Relaxed point defects in CuTa2Zn2N5 (Cmc21)

Each is one defect in a periodic cell, named by the atoms that it adds and removes. Nearby atoms may have rearranged, and its site needn't be the most stable one. Unless it was free, the lattice is the bulk crystal's, which may come from another functional.

Zn in place of one Ta atom (Cu8N40Ta15Zn17, charge -2, atomic moments summing to 0.9 μB), loosely relaxed in r2SCAN:
80
Lattice="-8.2394 -2.834 -5.3711 8.2394 2.834 -5.3711 8.2394 -8.502 0" pbc="T T T"
N 6.498 -6.503 -8.815
N 9.964 -6.531 -8.824
N 1.739 -3.671 -8.787
N 5.04 -9.446 -8.676
N 3.23 -6.628 -8.715
N 5.023 -3.772 -8.691
N 0.003 -0.956 -8.69
N 3.213 -0.944 -8.695
Cu 8.226 -7.418 -8.06
Ta 6.603 -4.668 -8.084
Ta 9.889 -4.681 -8.071
Cu 0.002 -4.591 -8.088
Ta -1.645 -1.849 -8.075
Ta 1.651 -1.838 -8.068
Zn 4.864 -7.56 -8.023
Zn 3.378 -4.758 -8.039
Zn 4.859 -1.888 -8.016
Zn 3.325 0.969 -7.945
N 9.953 -4.762 -6.183
N -1.719 -7.662 -6.133
N 1.736 -7.661 -6.101
N 8.169 -7.569 -6.064
N 6.51 -4.806 -6.129
N -1.716 -2.014 -6.107
N 1.713 -2.003 -6.1
N 6.515 0.839 -6.122
N 5.025 -7.556 -6.008
N -3.212 -4.734 -6.011
N 0.005 -4.731 -6.02
N 3.217 -4.724 -6.017
N 13.274 -4.711 -6.009
N -5.004 -1.897 -6.016
N 5.016 -1.894 -6
N 8.232 -1.871 -6.016
N 11.46 -1.877 -5.996
N 3.252 0.947 -6.005
Ta -1.646 -9.494 -5.402
Ta 1.66 -9.503 -5.411
Cu 0.007 -6.76 -5.381
Ta 6.627 -6.665 -5.416
Zn 9.855 -6.688 -5.405
Cu 8.284 -3.904 -5.442
Ta -1.64 -3.84 -5.401
Ta 1.649 -3.834 -5.398
Zn 11.537 -3.835 -5.378
Cu 0.021 -0.953 -5.38
Ta 6.583 -0.986 -5.399
Ta 9.884 -0.999 -5.385
Cu 8.236 1.705 -5.367
Zn 4.875 -9.44 -5.344
Zn -3.36 -6.62 -5.339
Zn 3.374 -6.62 -5.333
Zn 13.016 -6.593 -5.332
Zn -4.859 -3.768 -5.342
Zn 4.878 -3.783 -5.345
Zn 3.355 -0.854 -5.339
N 6.574 -6.535 -3.421
N -1.736 -3.681 -3.437
N 1.744 -3.68 -3.431
N 6.497 -0.845 -3.428
N 5.029 -9.456 -3.329
N -0.014 -6.593 -3.33
N 3.245 -6.617 -3.326
N 9.926 -6.494 -3.349
N 5.025 -3.795 -3.326
N 8.224 -3.775 -3.347
N 0 -0.951 -3.313
N 3.216 -0.955 -3.299
Zn 4.891 -7.565 -2.661
Ta 6.609 -4.696 -2.734
Ta 9.88 -4.695 -2.724
Cu 0.006 -4.584 -2.7
Ta 1.65 -1.852 -2.706
Zn 4.865 -1.91 -2.664
Ta -1.653 -1.85 -2.711
Zn 3.307 0.985 -2.718
Cu 8.333 -7.444 -2.611
Zn 3.384 -4.755 -2.642
N 1.743 -2.005 -0.738
N 8.24 -7.611 -0.589

Ta in place of one N atom (Cu8N39Ta17Zn16, charge +2, atomic moments summing to 1.4 μB), loosely relaxed in r2SCAN:
80
Lattice="-8.2394 -2.834 -5.3711 8.2394 2.834 -5.3711 8.2394 -8.502 0" pbc="T T T"
Ta 9.767 -7.893 -9.387
N 3.294 -6.509 -8.804
N 1.767 -3.681 -8.809
N 6.43 -6.432 -8.677
N 5.021 -3.681 -8.677
N 5.111 -9.386 -8.623
N 0.053 -0.766 -8.59
N 3.043 -0.759 -8.603
Zn 4.808 -7.517 -7.968
Zn 3.415 -4.687 -8.006
Ta 6.587 -4.58 -8.029
Cu 0.01 -4.48 -8.026
Ta 1.595 -1.928 -7.962
Ta -1.574 -1.805 -8.001
Zn 4.816 -1.81 -8.013
Cu 8.031 -7.192 -7.682
Zn 3.502 1.148 -7.723
Ta 1.58 -9.473 -6.543
N 1.682 -7.537 -6.433
N 9.976 -4.856 -6.297
N -1.689 -7.681 -6.083
N 6.505 -4.765 -6.073
N -1.803 -1.996 -6.055
N 6.534 0.818 -6.063
N 4.958 -7.581 -5.963
N -3.196 -4.764 -5.987
N -0.015 -4.752 -5.992
N 3.22 -4.739 -5.998
N 13.382 -4.676 -5.962
N 1.745 -2.033 -6.013
N 5.018 -1.874 -5.998
N 8.235 -1.913 -6.016
N 8.193 -7.565 -5.715
N 3.292 0.992 -5.745
N 0.123 -10.461 -5.601
N -5.226 -1.88 -5.625
Zn 11.638 -3.799 -5.451
Cu 8.267 1.636 -5.542
Cu 0.103 -6.795 -5.371
Zn 3.247 -6.669 -5.401
Ta 6.487 -6.606 -5.371
Cu 8.333 -3.944 -5.378
Zn -4.804 -3.844 -5.418
Ta -1.643 -3.846 -5.361
Cu -0.036 -1.192 -5.409
Ta 9.901 -1.058 -5.4
Ta 6.605 -1.021 -5.354
Ta -1.565 -9.456 -5.255
Zn -3.363 -6.66 -5.324
Ta 9.886 -6.581 -5.349
Zn 13.253 -6.533 -5.284
Ta 1.64 -3.901 -5.349
Zn 4.842 -3.757 -5.319
Zn 3.375 -0.976 -5.323
Zn 4.782 -9.43 -5.231
N 3.179 -6.766 -3.375
N 6.479 -6.483 -3.392
N 1.724 -3.767 -3.386
N -1.747 -3.695 -3.4
N 8.125 -3.604 -3.365
N 6.506 -0.789 -3.392
Cu 8.162 -7.549 -3.306
N 0.056 -6.688 -3.338
N 4.986 -3.828 -3.297
N 0.054 -1.031 -3.306
N 3.263 -1.034 -3.278
N 5.098 -9.433 -3.236
N 9.99 -6.598 -3.246
Ta 9.864 -4.487 -3.056
Zn 3.55 0.843 -3.062
Ta 1.634 -7.784 -2.9
Zn 3.346 -4.864 -2.693
Cu -0.034 -4.671 -2.702
Ta 6.585 -4.643 -2.682
Ta -1.601 -1.881 -2.667
Ta 1.686 -1.938 -2.698
Zn 4.885 -7.535 -2.609
Zn 4.937 -1.947 -2.637
N 3.233 -4.745 -0.682
N 1.776 -2.038 -0.722

Ta in place of one N atom (Cu8N39Ta17Zn16, charge +4), loosely relaxed in r2SCAN:
80
Lattice="-8.2394 -2.834 -5.3711 8.2394 2.834 -5.3711 8.2394 -8.502 0" pbc="T T T"
Ta 9.787 -7.924 -9.472
N 3.307 -6.48 -8.802
N 1.769 -3.665 -8.802
N 6.495 -6.449 -8.68
N 5.049 -3.699 -8.687
N 5.113 -9.361 -8.625
N 0.088 -0.751 -8.554
N 3.037 -0.734 -8.632
Ta 9.875 -4.927 -8.233
Zn 4.823 -7.493 -7.961
Zn 3.432 -4.657 -7.998
Ta 6.613 -4.585 -8.033
Cu -0.002 -4.459 -8.04
Ta -1.582 -1.789 -7.996
Zn 4.853 -1.836 -8.012
Ta 1.615 -1.928 -7.941
Cu 8.026 -7.288 -7.67
Zn 3.553 1.026 -7.657
Ta 1.546 -9.44 -6.542
N 1.692 -7.511 -6.426
N 9.967 -4.884 -6.228
N -1.692 -7.683 -6.086
N 6.515 -4.776 -6.081
N -1.83 -1.996 -6.057
N 6.531 0.815 -6.077
N 4.954 -7.582 -5.952
N -3.188 -4.775 -5.995
N -0.016 -4.759 -6.001
N 3.222 -4.739 -5.996
N 13.369 -4.687 -5.965
N 1.742 -2.037 -6.002
N 5.016 -1.879 -6.001
N 8.231 -1.914 -6.023
N 8.196 -7.607 -5.699
N -5.277 -1.911 -5.669
N 3.292 0.946 -5.719
N 0.113 -10.473 -5.604
Cu 8.251 1.648 -5.563
Zn -4.802 -3.884 -5.457
Cu 0.062 -6.784 -5.413
Zn 3.28 -6.643 -5.372
Ta 6.491 -6.61 -5.37
Ta 9.892 -6.631 -5.388
Ta -1.643 -3.852 -5.368
Cu 8.335 -3.936 -5.383
Zn 11.667 -3.774 -5.445
Cu -0.051 -1.237 -5.409
Ta 9.893 -1.06 -5.398
Ta 6.603 -1.022 -5.356
Ta -1.581 -9.46 -5.27
Zn -3.367 -6.666 -5.333
Zn 13.261 -6.538 -5.282
Ta 1.637 -3.911 -5.344
Zn 4.85 -3.763 -5.321
Zn 3.38 -1.024 -5.278
Zn 4.777 -9.434 -5.237
Cu 8.193 -7.559 -3.35
N 6.492 -6.478 -3.396
N 1.721 -3.764 -3.384
N -1.747 -3.69 -3.402
N 8.118 -3.586 -3.381
N 6.502 -0.763 -3.392
N 3.167 -6.771 -3.35
N 0.094 -6.684 -3.34
N 9.958 -6.456 -3.269
N 4.981 -3.817 -3.3
N 0.034 -1.025 -3.306
N 5.032 -9.449 -3.233
N 3.241 -0.996 -3.246
Zn 3.561 0.872 -3.058
Ta 9.869 -4.394 -2.993
Zn 3.347 -4.846 -2.689
Cu -0.039 -4.671 -2.711
Ta 6.578 -4.632 -2.69
Ta -1.627 -1.875 -2.678
Ta 1.67 -1.936 -2.697
Zn 4.894 -7.54 -2.609
Zn 4.929 -1.934 -2.645
N 3.225 -4.741 -0.683
N 1.753 -2.039 -0.721

Ta in place of one N atom (Cu8N39Ta17Zn16, charge +6), loosely relaxed in r2SCAN:
80
Lattice="-8.2394 -2.834 -5.3711 8.2394 2.834 -5.3711 8.2394 -8.502 0" pbc="T T T"
Ta 1.507 0.476 -9.473
N 3.302 -6.469 -8.762
N 1.772 -3.667 -8.791
N 5.138 -9.335 -8.66
N 6.48 -6.435 -8.68
N 5.043 -3.717 -8.69
N 2.932 -0.716 -8.662
N 0.145 -0.813 -8.596
Ta 9.861 -4.836 -8.066
Zn 3.432 -4.657 -7.968
Ta 6.611 -4.577 -8.021
Cu 0.001 -4.462 -8.025
Zn 5.001 -1.906 -7.957
Ta -1.585 -1.781 -8.008
Zn 4.817 -7.491 -7.948
Ta 1.625 -1.979 -7.875
Cu 8.082 -7.137 -7.741
Zn 3.578 0.998 -7.674
Ta 1.551 -9.547 -6.704
N 1.644 -7.662 -6.446
N -1.665 -7.656 -6.077
N 9.976 -4.861 -6.084
N 6.497 -4.774 -6.071
N -1.832 -1.973 -6.069
N 6.531 0.818 -6.085
N -3.191 -4.75 -6
N -0.017 -4.759 -6.011
N 3.213 -4.779 -5.977
N 13.37 -4.661 -5.969
N 5.024 -1.898 -5.977
N 8.239 -1.885 -6.017
N 4.944 -7.572 -5.943
N 1.742 -2.066 -5.94
N 8.194 -7.589 -5.823
N 3.277 0.933 -5.748
Cu 8.262 1.686 -5.703
N 0.131 -10.407 -5.626
N 2.9 -10.311 -5.555
Zn -4.794 -3.854 -5.47
Cu -0.04 -1.205 -5.468
Cu 0.081 -6.742 -5.364
Zn 3.245 -6.686 -5.355
Ta 9.873 -6.674 -5.355
Ta 6.493 -6.611 -5.382
Cu 8.285 -3.913 -5.409
Ta -1.642 -3.835 -5.386
Zn 11.703 -3.737 -5.398
Ta 9.904 -1.035 -5.394
Ta -1.596 -9.421 -5.269
Zn -3.363 -6.635 -5.334
Zn 13.275 -6.516 -5.319
Ta 1.638 -3.953 -5.308
Zn 4.831 -3.791 -5.3
Zn 3.384 -1.047 -5.29
Ta 6.608 -1.017 -5.347
Zn 4.789 -9.42 -5.231
N 6.495 -6.447 -3.401
N 1.739 -3.793 -3.351
N -1.739 -3.694 -3.417
N 8.135 -3.572 -3.391
N 0.069 -1.087 -3.355
N 6.517 -0.746 -3.38
N 3.153 -6.785 -3.326
N 0.101 -6.661 -3.324
N 9.993 -6.464 -3.346
N 4.987 -3.81 -3.287
N 3.261 -0.984 -3.251
N 5.029 -9.453 -3.228
Cu 7.845 -7.786 -3.222
Zn 3.598 0.883 -3.241
Ta 9.871 -4.407 -3.018
Zn 3.372 -4.843 -2.667
Cu -0.023 -4.653 -2.707
Ta 6.59 -4.604 -2.684
Ta 1.709 -1.955 -2.705
Ta -1.625 -1.886 -2.684
Zn 4.89 -7.535 -2.602
Zn 4.937 -1.928 -2.646
N 3.23 -4.724 -0.666
N 1.775 -2.004 -0.725

Ta in place of one N atom (Cu8N39Ta17Zn16, charge -2), loosely relaxed in r2SCAN:
80
Lattice="-8.2394 -2.834 -5.3711 8.2394 2.834 -5.3711 8.2394 -8.502 0" pbc="T T T"
Ta 9.789 -7.877 -8.886
N 3.21 -6.615 -8.779
N 6.301 -6.433 -8.785
N 1.793 -3.756 -8.838
N 4.981 -3.685 -8.661
N 5.164 -9.449 -8.639
N 3.044 -0.776 -8.649
N -0.002 -0.649 -8.618
Ta 6.556 -4.627 -8.057
Zn 4.801 -7.595 -8.007
Zn 3.394 -4.771 -8.023
Cu 0.013 -4.517 -8.042
Ta 1.51 -2.024 -7.959
Ta -1.479 -1.882 -8.02
Zn 4.732 -1.794 -8.032
Cu 7.825 -7.056 -7.664
Zn 11.89 -7.137 -7.739
N 1.71 -7.566 -6.303
N 9.953 -4.839 -6.266
N -4.896 -1.894 -6.165
N -1.739 -7.648 -6.094
N 6.504 -4.774 -6.09
N -1.705 -2.044 -6.071
N 6.602 0.826 -6.085
N 4.963 -7.556 -5.987
N -0.018 -4.79 -5.986
N 3.223 -4.755 -5.996
N -3.242 -4.737 -5.965
N 13.286 -4.705 -6.016
N 1.763 -2.085 -6.016
N 5.033 -1.894 -6.022
N 8.238 -1.911 -6.015
N 11.464 -1.914 -6.037
Ta 1.647 -9.543 -5.888
N 8.085 -7.643 -5.757
N 3.393 0.919 -5.82
Ta 9.886 -6.719 -5.73
Ta -1.644 -9.47 -5.361
Zn 3.274 -6.679 -5.359
Ta -1.646 -3.87 -5.363
Cu 8.299 -3.925 -5.381
Zn 11.569 -3.825 -5.425
Zn -4.887 -3.724 -5.376
Cu 0.018 -1.135 -5.358
Ta 6.603 -1.013 -5.378
Ta 9.892 -1.03 -5.416
Zn 4.878 -9.444 -5.342
Cu 0.08 -6.839 -5.328
Zn -3.394 -6.627 -5.306
Ta 6.5 -6.619 -5.35
Ta 1.637 -3.925 -5.342
Zn 4.857 -3.768 -5.333
Zn 3.405 -0.973 -5.308
Cu 8.267 1.813 -5.303
Zn 13.261 -6.571 -5.244
N 9.949 -6.505 -3.685
N 3.201 -6.734 -3.356
N 6.539 -6.469 -3.371
N -1.74 -3.699 -3.405
N 1.743 -3.75 -3.383
N 6.477 -0.874 -3.427
N 5.24 -9.39 -3.345
N -0.005 -6.666 -3.312
N 4.986 -3.806 -3.307
N 8.191 -3.701 -3.338
N 0.093 -0.958 -3.283
N 3.252 -0.971 -3.296
Ta 1.619 -7.776 -2.896
Ta 9.85 -4.69 -2.893
Zn 3.401 0.988 -2.848
Zn 4.911 -7.512 -2.669
Cu 8.385 -7.387 -2.709
Zn 3.355 -4.855 -2.675
Cu -0.014 -4.656 -2.708
Ta 6.59 -4.645 -2.69
Ta -1.529 -1.876 -2.684
Ta 1.704 -1.896 -2.705
Zn 4.888 -1.91 -2.623
N 8.129 -7.624 -0.725
N 1.736 -2.013 -0.734

Ta in place of one N atom (Cu8N39Ta17Zn16, charge -4), loosely relaxed in r2SCAN:
80
Lattice="-8.2394 -2.834 -5.3711 8.2394 2.834 -5.3711 8.2394 -8.502 0" pbc="T T T"
Ta 9.873 -7.828 -8.829
N 3.213 -6.638 -8.764
N 6.314 -6.454 -8.787
N 1.848 -3.82 -8.78
N 5.004 -3.698 -8.657
N 5.18 -9.45 -8.643
N 3.056 -0.79 -8.647
N 0.032 -0.471 -8.583
Ta 6.574 -4.646 -8.052
Cu 0.004 -4.517 -8.09
Ta -1.416 -1.893 -8.059
Zn 4.814 -7.615 -8.014
Zn 3.434 -4.799 -8.008
Ta 1.451 -2.021 -8.037
Zn 4.745 -1.801 -8.008
Zn 11.97 -7.084 -7.686
Cu 7.823 -7.061 -7.647
N 1.707 -7.578 -6.28
N 9.967 -4.82 -6.246
N -4.96 -1.894 -6.16
N -1.771 -7.652 -6.101
N 6.484 -4.76 -6.082
N -1.722 -2.054 -6.09
N 1.779 -2.09 -6.069
N 6.555 0.824 -6.138
N 4.957 -7.556 -5.99
N -0.023 -4.801 -5.994
N 3.233 -4.75 -5.992
N -3.256 -4.737 -5.954
N 13.272 -4.699 -6.026
N 5.066 -1.866 -5.999
N 8.236 -1.926 -5.998
N 11.43 -1.895 -6.019
Ta 1.556 -9.556 -5.83
Ta 9.885 -6.719 -5.763
N 3.399 0.919 -5.806
N 8.086 -7.656 -5.73
Ta -1.632 -9.489 -5.369
Zn 4.848 -9.46 -5.378
Zn 3.27 -6.674 -5.358
Ta 6.496 -6.617 -5.363
Ta -1.646 -3.866 -5.374
Ta 1.628 -3.913 -5.371
Cu 8.298 -3.938 -5.395
Zn 11.571 -3.806 -5.412
Zn -4.894 -3.715 -5.366
Cu 0.019 -1.181 -5.417
Cu 0.045 -6.866 -5.337
Zn -3.411 -6.627 -5.301
Zn 4.851 -3.74 -5.329
Zn 3.396 -0.984 -5.331
Ta 6.644 -0.975 -5.326
Ta 9.854 -1.012 -5.348
Zn 13.276 -6.564 -5.233
Cu 8.318 1.651 -5.215
N 9.963 -6.498 -3.692
N 5.26 -9.358 -3.381
N 3.217 -6.708 -3.356
N 6.522 -6.447 -3.394
N 1.742 -3.751 -3.413
N -1.751 -3.702 -3.417
N 6.422 -0.913 -3.377
N -0.022 -6.636 -3.312
N 4.971 -3.805 -3.299
N 8.193 -3.717 -3.336
N 0.107 -0.964 -3.346
N 3.237 -0.974 -3.316
Ta 1.621 -7.719 -2.88
Ta 9.85 -4.707 -2.869
Zn 3.42 0.977 -2.836
Zn 4.918 -7.493 -2.678
Cu 8.445 -7.392 -2.725
Zn 3.332 -4.843 -2.655
Cu -0.022 -4.626 -2.704
Ta 6.58 -4.639 -2.691
Ta -1.518 -1.863 -2.716
Ta 1.692 -1.9 -2.717
Zn 4.849 -1.917 -2.603
N 8.071 -7.667 -0.808
N 1.76 -2.022 -0.751

Ta in place of one N atom (Cu8N39Ta17Zn16, charge +3, atomic moments summing to 0.7 μB), loosely relaxed in r2SCAN:
80
Lattice="-8.2394 -2.834 -5.3711 8.2394 2.834 -5.3711 8.2394 -8.502 0" pbc="T T T"
Ta 9.791 -7.951 -9.467
N 3.31 -6.505 -8.804
N 1.772 -3.667 -8.809
N 6.494 -6.44 -8.694
N 5.036 -3.698 -8.687
N 5.119 -9.379 -8.618
N 0.073 -0.744 -8.563
N 3.054 -0.745 -8.614
Zn 4.827 -7.508 -7.968
Zn 3.42 -4.681 -8.007
Ta 6.601 -4.58 -8.033
Cu 0.011 -4.468 -8.027
Ta -1.572 -1.802 -7.992
Zn 4.832 -1.828 -8.016
Ta 1.607 -1.928 -7.945
Cu 7.998 -7.285 -7.68
Zn 3.518 1.056 -7.651
Ta 1.568 -9.44 -6.535
N 1.682 -7.511 -6.416
N 9.963 -4.877 -6.329
N -1.681 -7.68 -6.096
N 6.508 -4.772 -6.08
N 6.529 0.82 -6.073
N 4.965 -7.585 -5.959
N -3.179 -4.781 -5.994
N -0.011 -4.751 -5.993
N 3.224 -4.731 -6.001
N 13.367 -4.678 -5.965
N -1.816 -1.995 -6.049
N 1.741 -2.024 -6.003
N 5.009 -1.869 -6
N 8.229 -1.916 -6.015
N 8.21 -7.565 -5.714
N 3.283 0.988 -5.704
N 0.115 -10.477 -5.611
N -5.247 -1.912 -5.627
Cu 8.257 1.639 -5.565
Zn -4.79 -3.878 -5.46
Zn 11.628 -3.801 -5.454
Cu 0.092 -6.783 -5.367
Zn 3.265 -6.652 -5.409
Ta 6.496 -6.606 -5.368
Cu 8.341 -3.943 -5.375
Ta -1.639 -3.849 -5.362
Cu -0.046 -1.193 -5.403
Ta 9.896 -1.064 -5.4
Ta 6.6 -1.019 -5.357
Ta -1.572 -9.458 -5.283
Zn -3.361 -6.677 -5.337
Ta 9.884 -6.564 -5.326
Zn 13.255 -6.529 -5.275
Ta 1.643 -3.898 -5.349
Zn 4.848 -3.755 -5.323
Zn 3.374 -0.987 -5.287
Zn 4.781 -9.436 -5.23
N 3.173 -6.757 -3.378
N 6.473 -6.485 -3.395
N 1.725 -3.76 -3.386
N -1.753 -3.689 -3.399
N 8.13 -3.591 -3.369
N 6.508 -0.775 -3.395
Cu 8.16 -7.552 -3.285
N 0.068 -6.655 -3.327
N 4.989 -3.821 -3.303
N 0.03 -1.03 -3.306
N 3.255 -1.02 -3.252
N 5.027 -9.447 -3.221
N 9.979 -6.57 -3.227
Ta 9.872 -4.462 -3.04
Zn 3.551 0.859 -3.05
Ta 1.631 -7.755 -2.93
Zn 3.353 -4.848 -2.694
Cu -0.038 -4.648 -2.698
Ta 6.589 -4.637 -2.695
Ta -1.63 -1.873 -2.674
Ta 1.673 -1.932 -2.698
Zn 4.878 -7.537 -2.608
Zn 4.94 -1.942 -2.644
N 3.227 -4.75 -0.685
N 1.766 -2.042 -0.722

Ta in place of one N atom (Cu8N39Ta17Zn16, charge +1, atomic moments summing to 0.7 μB), loosely relaxed in r2SCAN:
80
Lattice="-8.2394 -2.834 -5.3711 8.2394 2.834 -5.3711 8.2394 -8.502 0" pbc="T T T"
Ta 9.765 -7.944 -9.398
N 3.292 -6.515 -8.802
N 1.772 -3.671 -8.819
N 6.405 -6.42 -8.698
N 5.008 -3.671 -8.684
N 5.123 -9.402 -8.605
N 3.06 -0.762 -8.6
N 0.027 -0.728 -8.603
Zn 4.804 -7.531 -7.976
Zn 3.404 -4.692 -8.02
Ta 6.571 -4.575 -8.032
Cu 0.029 -4.47 -8.018
Ta 1.579 -1.917 -7.969
Ta -1.549 -1.817 -7.993
Zn 4.802 -1.798 -8.016
Cu 7.979 -7.188 -7.702
Zn 3.475 1.18 -7.709
Ta 1.594 -9.485 -6.526
N 1.678 -7.551 -6.415
N 9.974 -4.877 -6.378
N -1.681 -7.675 -6.098
N 6.496 -4.76 -6.073
N 6.533 0.822 -6.063
N 4.969 -7.582 -5.97
N -3.186 -4.772 -5.987
N -0.007 -4.749 -5.988
N 3.221 -4.732 -6.007
N 13.377 -4.673 -5.964
N -1.786 -2 -6.043
N 1.749 -2.02 -6.018
N 5.011 -1.862 -5.999
N 8.234 -1.921 -6.006
N 8.197 -7.53 -5.732
N 3.3 1.027 -5.726
N 0.108 -10.468 -5.618
N -5.191 -1.892 -5.622
Zn 11.599 -3.839 -5.454
Cu 8.267 1.63 -5.539
Zn 3.247 -6.67 -5.423
Ta 6.491 -6.6 -5.367
Cu 8.331 -3.966 -5.373
Ta 1.644 -3.889 -5.358
Zn -4.794 -3.85 -5.409
Ta -1.635 -3.848 -5.357
Cu -0.027 -1.156 -5.411
Ta 9.903 -1.067 -5.403
Ta 6.603 -1.017 -5.358
Ta -1.565 -9.454 -5.269
Cu 0.126 -6.796 -5.347
Zn -3.362 -6.675 -5.332
Ta 9.885 -6.542 -5.292
Zn 13.245 -6.527 -5.261
Zn 4.839 -3.747 -5.325
Zn 3.371 -0.939 -5.323
Zn 4.79 -9.429 -5.227
N 3.19 -6.76 -3.401
N 6.465 -6.486 -3.387
N 1.729 -3.764 -3.392
N -1.744 -3.692 -3.398
N 6.509 -0.799 -3.401
N 0.023 -6.669 -3.333
N 4.993 -3.831 -3.304
N 8.142 -3.598 -3.35
N 3.276 -1.051 -3.277
N 0.058 -1.026 -3.304
N 5.098 -9.432 -3.228
Cu 8.139 -7.536 -3.244
N 9.997 -6.686 -3.193
Ta 9.869 -4.523 -3.092
Zn 3.559 0.826 -2.996
Ta 1.629 -7.766 -2.946
Zn 3.353 -4.872 -2.7
Cu -0.031 -4.661 -2.69
Ta 6.598 -4.642 -2.694
Ta -1.597 -1.876 -2.665
Ta 1.69 -1.934 -2.698
Zn 4.874 -7.537 -2.608
Zn 4.949 -1.955 -2.638
N 3.232 -4.766 -0.684
N 1.781 -2.046 -0.723

Ta in place of one N atom (Cu8N39Ta17Zn16, charge +5, atomic moments summing to 0.7 μB), loosely relaxed in r2SCAN:
80
Lattice="-8.2394 -2.834 -5.3711 8.2394 2.834 -5.3711 8.2394 -8.502 0" pbc="T T T"
Ta 9.781 -7.967 -9.457
N 3.284 -6.487 -8.771
N 1.764 -3.664 -8.799
N 6.47 -6.43 -8.684
N 5.037 -3.703 -8.685
N 5.133 -9.34 -8.647
N 0.117 -0.77 -8.559
N 2.996 -0.729 -8.62
Ta 9.871 -4.881 -8.143
Zn 4.814 -7.491 -7.951
Zn 3.425 -4.658 -7.987
Ta 6.604 -4.572 -8.023
Cu -0.005 -4.457 -8.031
Zn 4.872 -1.851 -8.004
Ta -1.578 -1.786 -8.003
Ta 1.613 -1.954 -7.902
Cu 8.009 -7.234 -7.71
Zn 3.579 1.032 -7.661
Ta 1.571 -9.527 -6.631
N 1.671 -7.626 -6.4
N 9.968 -4.859 -6.167
N -1.685 -7.671 -6.084
N 6.501 -4.774 -6.072
N -1.834 -1.989 -6.066
N 6.536 0.819 -6.084
N -3.189 -4.769 -6.001
N -0.021 -4.758 -6.007
N 3.211 -4.766 -5.988
N 13.37 -4.668 -5.966
N 1.739 -2.06 -5.965
N 5.012 -1.888 -5.997
N 8.231 -1.902 -6.021
N 4.951 -7.58 -5.946
N 8.203 -7.599 -5.758
N 3.284 0.945 -5.724
N 0.135 -10.429 -5.608
N -5.284 -1.879 -5.59
Cu 8.262 1.683 -5.648
Zn -4.799 -3.873 -5.476
Cu 0.066 -6.76 -5.394
Zn 3.271 -6.667 -5.356
Ta 6.493 -6.611 -5.377
Ta 9.881 -6.639 -5.374
Cu 8.313 -3.923 -5.385
Ta -1.647 -3.847 -5.372
Zn 11.685 -3.753 -5.405
Cu -0.05 -1.235 -5.437
Ta 6.599 -1.02 -5.36
Ta 9.893 -1.045 -5.397
Ta -1.584 -9.438 -5.271
Zn -3.366 -6.654 -5.33
Zn 13.284 -6.52 -5.307
Ta 1.633 -3.94 -5.318
Zn 4.834 -3.776 -5.311
Zn 3.374 -1.04 -5.293
Zn 4.79 -9.431 -5.232
N 6.508 -6.475 -3.403
N 1.725 -3.783 -3.362
N -1.756 -3.694 -3.405
N 8.12 -3.581 -3.378
N 6.504 -0.753 -3.395
Cu 8.155 -7.615 -3.346
N 3.165 -6.777 -3.334
N 0.095 -6.68 -3.338
N 9.954 -6.462 -3.318
N 4.979 -3.82 -3.293
N 0.045 -1.047 -3.333
N 3.247 -0.992 -3.251
N 5.042 -9.44 -3.227
Zn 3.607 0.865 -3.209
Ta 9.852 -4.405 -2.965
Zn 3.356 -4.845 -2.669
Cu -0.04 -4.662 -2.713
Ta 6.579 -4.629 -2.688
Ta -1.621 -1.878 -2.686
Ta 1.682 -1.944 -2.707
Zn 4.909 -7.528 -2.609
Zn 4.934 -1.936 -2.647
N 3.223 -4.735 -0.666
N 1.762 -2.022 -0.729

Ta in place of one N atom (Cu8N39Ta17Zn16, charge -1, atomic moments summing to 0.7 μB), loosely relaxed in r2SCAN:
80
Lattice="-8.2394 -2.834 -5.3711 8.2394 2.834 -5.3711 8.2394 -8.502 0" pbc="T T T"
Ta 9.794 -7.901 -8.947
N 3.237 -6.597 -8.781
N 6.379 -6.448 -8.796
N 1.789 -3.746 -8.834
N 4.996 -3.698 -8.668
N 3.023 -0.784 -8.674
N 5.15 -9.446 -8.628
N -0.006 -0.658 -8.636
Ta 6.566 -4.636 -8.058
Zn 4.825 -7.58 -8.009
Zn 3.396 -4.754 -8.019
Cu 0.01 -4.512 -8.033
Ta -1.487 -1.884 -8.024
Zn 4.73 -1.806 -8.045
Ta 1.501 -2.021 -7.946
Zn 11.872 -7.132 -7.735
Cu 7.811 -7.157 -7.648
N 1.706 -7.527 -6.326
N 9.956 -4.86 -6.262
N -1.731 -7.64 -6.106
N 6.508 -4.78 -6.091
N -1.716 -2.045 -6.072
N -4.933 -1.889 -6.075
N 6.585 0.827 -6.091
N 4.972 -7.552 -5.986
N -0.016 -4.791 -5.982
N -3.232 -4.747 -5.978
N 3.223 -4.748 -5.994
N 13.274 -4.715 -6.017
N 1.758 -2.085 -6.003
N 5.022 -1.89 -6.034
N 8.235 -1.911 -6.019
N 11.462 -1.913 -6.039
Ta 1.627 -9.483 -5.928
N 8.109 -7.651 -5.75
N 3.373 0.916 -5.832
Ta 9.891 -6.717 -5.647
Ta -1.656 -9.464 -5.386
Zn 3.293 -6.663 -5.368
Ta -1.648 -3.871 -5.363
Cu 8.297 -3.925 -5.389
Zn -4.873 -3.765 -5.4
Zn 11.57 -3.817 -5.428
Cu 0.014 -1.148 -5.353
Ta 6.597 -1.015 -5.389
Ta 9.889 -1.033 -5.415
Zn 4.892 -9.439 -5.338
Cu 0.083 -6.826 -5.319
Zn -3.391 -6.632 -5.313
Ta 6.511 -6.618 -5.349
Ta 1.636 -3.928 -5.329
Zn 4.857 -3.762 -5.339
Zn 3.399 -0.977 -5.302
Cu 8.255 1.807 -5.331
Zn 13.25 -6.578 -5.238
N 9.962 -6.497 -3.633
N 3.193 -6.728 -3.352
N 6.539 -6.467 -3.371
N 1.737 -3.75 -3.371
N -1.752 -3.701 -3.405
N 8.193 -3.682 -3.351
N 6.483 -0.868 -3.438
N 5.219 -9.389 -3.337
N 0.013 -6.69 -3.308
N 4.988 -3.802 -3.315
N 0.084 -0.961 -3.284
N 3.251 -0.96 -3.286
Ta 1.643 -7.777 -2.889
Ta 9.862 -4.649 -2.913
Zn 3.419 0.977 -2.794
Zn 4.914 -7.51 -2.667
Cu 8.365 -7.4 -2.713
Zn 3.361 -4.841 -2.674
Cu -0.025 -4.662 -2.711
Ta 6.594 -4.634 -2.701
Ta -1.543 -1.875 -2.688
Ta 1.699 -1.894 -2.703
Zn 4.895 -1.909 -2.634
N 8.134 -7.613 -0.717
N 1.729 -2.014 -0.732
